Relaxed structures: RaSr3S4

The amount of Y in RaSr3S4 was varied, by putting it in place of one Sr atom (site 2 of 2) in cells of 32 and 16 atoms. In each cell the atoms and the lattice relaxed.

RaSr3S4 (Cmmm), relaxed in GAM (VASP):
{"group": "Cmmm", "cell": {"a": 8.855, "b": 12.508, "c": 4.416}, "sites": [["Ra", "2a", 0, 0, 0], ["S", "4h", 0.2357, 0.5, 0.5], ["S", "4i", 0, 0.2567, 0], ["Sr", "2b", 0, 0.5, 0], ["Sr", "4f", 0.25, 0.25, 0.5]]}

RaSr3S4 (Cmmm), relaxed in LDA+SOC (our DFT code):
{"group": "Cmmm", "cell": {"a": 8.583, "b": 12.112, "c": 4.272}, "sites": [["Ra", "2a", 0, 0, 0], ["S", "4h", 0.2346, 0.5, 0.5], ["S", "4i", 0, 0.2572, 0], ["Sr", "2b", 0, 0.5, 0], ["Sr", "4f", 0.25, 0.25, 0.5]]}

RaSr3S4 (Cmmm), relaxed in r2SCAN+rVV10 (VASP):
{"group": "Cmmm", "cell": {"a": 8.75, "b": 12.351, "c": 4.357}, "sites": [["Ra", "2a", 0, 0, 0], ["S", "4h", 0.2351, 0.5, 0.5], ["S", "4i", 0, 0.2571, 0], ["Sr", "2b", 0, 0.5, 0], ["Sr", "4f", 0.25, 0.25, 0.5]]}

RaSr3S4 (Cmmm), relaxed in HSE06 (our DFT code):
{"group": "Cmmm", "cell": {"a": 8.765, "b": 12.376, "c": 4.368}, "sites": [["Ra", "2a", 0, 0, 0], ["S", "4h", 0.2357, 0.5, 0.5], ["S", "4i", 0, 0.2567, 0], ["Sr", "2b", 0, 0.5, 0], ["Sr", "4f", 0.25, 0.25, 0.5]]}

Y substituting for Sr (site 2 of 2) in RaSr3S4 (Cmmm), 8.33% Y, relaxed in r2SCAN (our DFT code):
{"group": "C2/m", "cell": {"a": 15.052, "b": 17.371, "c": 8.726, "beta": 125.06}, "sites": [["Ra", "8j", 0.2493, 0.375, 0.9991], ["S", "4i", 0.2312, 0, 0.7171], ["S", "4i", 0.2499, 0, 0.2662], ["S", "8j", 0.0061, 0.1176, 0.2711], ["S", "8j", 0.0084, 0.375, 0.2549], ["S", "8j", 0.2481, 0.2492, 0.2642], ["Sr", "2a", 0, 0, 0], ["Sr", "2b", 0, 0.5, 0], ["Sr", "2d", 0, 0.5, 0.5], ["Sr", "4g", 0, 0.249, 0], ["Sr", "4h", 0, 0.2493, 0.5], ["Sr", "8j", 0.2488, 0.1247, 0.4998], ["Y", "2c", 0, 0, 0.5]]}

Y substituting for Sr (site 2 of 2) in RaSr3S4 (Cmmm), 8.33% Y, relaxed in PBEsol (VASP):
{"group": "C2/m", "cell": {"a": 14.87, "b": 17.164, "c": 8.622, "beta": 125.05}, "sites": [["Ra", "8j", 0.2492, 0.125, 0.9991], ["S", "4i", 0.2311, 0.5, 0.7176], ["S", "4i", 0.2499, 0.5, 0.2656], ["S", "8j", 0.0058, 0.3826, 0.271], ["S", "8j", 0.0081, 0.1251, 0.2547], ["S", "8j", 0.2482, 0.2508, 0.2639], ["Sr", "2a", 0, 0, 0], ["Sr", "2b", 0, 0.5, 0], ["Sr", "2c", 0, 0, 0.5], ["Sr", "4g", 0, 0.2514, 0], ["Sr", "4h", 0, 0.2506, 0.5], ["Sr", "8j", 0.2488, 0.3753, 0.4999], ["Y", "2d", 0, 0.5, 0.5]]}

Y substituting for Sr (site 2 of 2) in RaSr3S4 (Cmmm), 8.33% Y, relaxed in GAM (VASP):
{"group": "C2/m", "cell": {"a": 15.195, "b": 17.543, "c": 8.803, "beta": 125.09}, "sites": [["Ra", "8j", 0.2497, 0.375, 0.9994], ["S", "4i", 0.2306, 0, 0.7171], ["S", "4i", 0.2498, 0.5, 0.7343], ["S", "8j", 0.006, 0.1177, 0.271], ["S", "8j", 0.0078, 0.3753, 0.2541], ["S", "8j", 0.2478, 0.2492, 0.2631], ["Sr", "2a", 0, 0, 0], ["Sr", "2b", 0, 0.5, 0], ["Sr", "2d", 0, 0.5, 0.5], ["Sr", "4g", 0, 0.2501, 0], ["Sr", "4h", 0, 0.249, 0.5], ["Sr", "8j", 0.2487, 0.1247, 0.4995], ["Y", "2c", 0, 0, 0.5]]}

Y substituting for Sr (site 2 of 2) in RaSr3S4 (Cmmm), 8.33% Y, relaxed in LDA+SOC (our DFT code):
{"group": "C2/m", "cell": {"a": 14.701, "b": 16.971, "c": 8.531, "beta": 125.04}, "sites": [["Ra", "8j", 0.2491, 0.1251, 0.9988], ["S", "4i", 0.2319, 0.5, 0.7179], ["S", "4i", 0.2498, 0.5, 0.2664], ["S", "8j", 0.0061, 0.3825, 0.271], ["S", "8j", 0.0085, 0.1252, 0.2553], ["S", "8j", 0.2483, 0.2507, 0.2649], ["Sr", "2a", 0, 0, 0], ["Sr", "2b", 0, 0.5, 0], ["Sr", "2c", 0, 0, 0.5], ["Sr", "4g", 0, 0.2514, 0], ["Sr", "4h", 0, 0.2506, 0.5], ["Sr", "8j", 0.2489, 0.3753, 0.5], ["Y", "2d", 0, 0.5, 0.5]]}

Y substituting for Sr (site 2 of 2) in RaSr3S4 (Cmmm), 8.33% Y, relaxed in HSE06 (our DFT code):
{"group": "C2/m", "cell": {"a": 15.027, "b": 17.342, "c": 8.708, "beta": 125.06}, "sites": [["Ra", "8j", 0.2495, 0.3751, 0.9995], ["S", "4i", 0.2312, 0, 0.7179], ["S", "4i", 0.2499, 0, 0.2654], ["S", "8j", 0.0059, 0.1173, 0.2714], ["S", "8j", 0.0079, 0.3749, 0.2545], ["S", "8j", 0.2481, 0.2492, 0.2634], ["Sr", "2a", 0, 0, 0], ["Sr", "2b", 0, 0.5, 0], ["Sr", "2d", 0, 0.5, 0.5], ["Sr", "4g", 0, 0.2495, 0], ["Sr", "4h", 0, 0.2495, 0.5], ["Sr", "8j", 0.2488, 0.1247, 0.4999], ["Y", "2c", 0, 0, 0.5]]}

Y substituting for Sr (site 2 of 2) in RaSr3S4 (Cmmm), 16.7% Y, relaxed in r2SCAN (our DFT code):
16
Lattice="0 0 -8.6291 -4.3753 -6.1453 -4.3145 -4.2976 6.0903 4.3145" pbc="T T T"
S -4.257 -2.997 -8.726
Sr -2.188 -3.073 -6.472
S -2.309 -0.015 -6.472
S -6.371 0.128 -6.472
S -4.416 2.942 -4.412
Sr -4.336 -0.028 -4.315
Ra 0 0 -4.315
S -4.257 -2.997 -4.217
Y -2.188 -3.073 -2.157
S -2.302 -0.183 -2.157
S -6.364 -0.04 -2.157
Sr -2.149 3.045 -2.157
Sr -4.336 -0.028 0
Ra 0 0 0
S -4.416 2.942 0.097
Sr -2.149 3.045 2.157

Y substituting for Sr (site 2 of 2) in RaSr3S4 (Cmmm), 16.7% Y, relaxed in PBEsol (VASP):
16
Lattice="0 0 -8.5239 -4.3226 -6.071 -4.2619 -4.2438 6.0151 4.2619" pbc="T T T"
S -4.201 -2.963 -8.624
Sr -2.161 -3.035 -6.393
S -2.279 -0.015 -6.393
S -6.295 0.131 -6.393
S -4.365 2.907 -4.362
Sr -4.283 -0.028 -4.262
Ra 0 0 -4.262
S -4.201 -2.963 -4.162
Y -2.161 -3.035 -2.131
S -2.271 -0.187 -2.131
S -6.288 -0.041 -2.131
Sr -2.122 3.008 -2.131
Sr -4.283 -0.028 0
Ra 0 0 0
S -4.365 2.907 0.1
Sr -2.122 3.008 2.131

Y substituting for Sr (site 2 of 2) in RaSr3S4 (Cmmm), 16.7% Y, relaxed in GAM (VASP):
16
Lattice="0 0 -8.7196 -4.4064 -6.1976 -4.3598 -4.3423 6.1522 4.3598" pbc="T T T"
S -4.291 -3.022 -8.818
Sr -2.203 -3.099 -6.54
S -2.324 -0.012 -6.54
S -6.431 0.136 -6.54
S -4.457 2.977 -4.458
Sr -4.374 -0.023 -4.36
Ra 0 0 -4.36
S -4.291 -3.022 -4.262
Y -2.203 -3.099 -2.18
S -2.318 -0.181 -2.18
S -6.425 -0.033 -2.18
Sr -2.171 3.076 -2.18
Sr -4.374 -0.023 0
Ra 0 0 0
S -4.457 2.977 0.098
Sr -2.171 3.076 2.18

Y substituting for Sr (site 2 of 2) in RaSr3S4 (Cmmm), 16.7% Y, relaxed in LDA+SOC (our DFT code):
16
Lattice="0 0 -8.4272 -4.2822 -6.0099 -4.2136 -4.1952 5.9483 4.2136" pbc="T T T"
S -4.164 -2.931 -8.522
Sr -2.141 -3.005 -6.32
S -2.261 -0.017 -6.32
S -6.224 0.122 -6.32
S -4.313 2.869 -4.308
Sr -4.239 -0.031 -4.214
Ra 0 0 -4.214
S -4.164 -2.931 -4.119
Y -2.141 -3.005 -2.107
S -2.253 -0.184 -2.107
S -6.216 -0.045 -2.107
Sr -2.098 2.974 -2.107
Sr -4.239 -0.031 0
Ra 0 0 0
S -4.313 2.869 0.094
Sr -2.098 2.974 2.107

Y substituting for Sr (site 2 of 2) in RaSr3S4 (Cmmm), 16.7% Y, relaxed in r2SCAN+rVV10 (VASP):
16
Lattice="0 0 -8.5944 -4.3588 -6.1241 -4.2972 -4.2813 6.0692 4.2972" pbc="T T T"
S -4.242 -2.986 -8.69
Sr -2.179 -3.062 -6.446
S -2.301 -0.015 -6.446
S -6.346 0.133 -6.446
S -4.398 2.931 -4.393
Sr -4.32 -0.027 -4.297
Ra 0 0 -4.297
S -4.242 -2.986 -4.201
Y -2.179 -3.062 -2.149
S -2.294 -0.188 -2.149
S -6.339 -0.04 -2.149
Sr -2.141 3.035 -2.149
Sr -4.32 -0.027 0
Ra 0 0 0
S -4.398 2.931 0.096
Sr -2.141 3.035 2.149
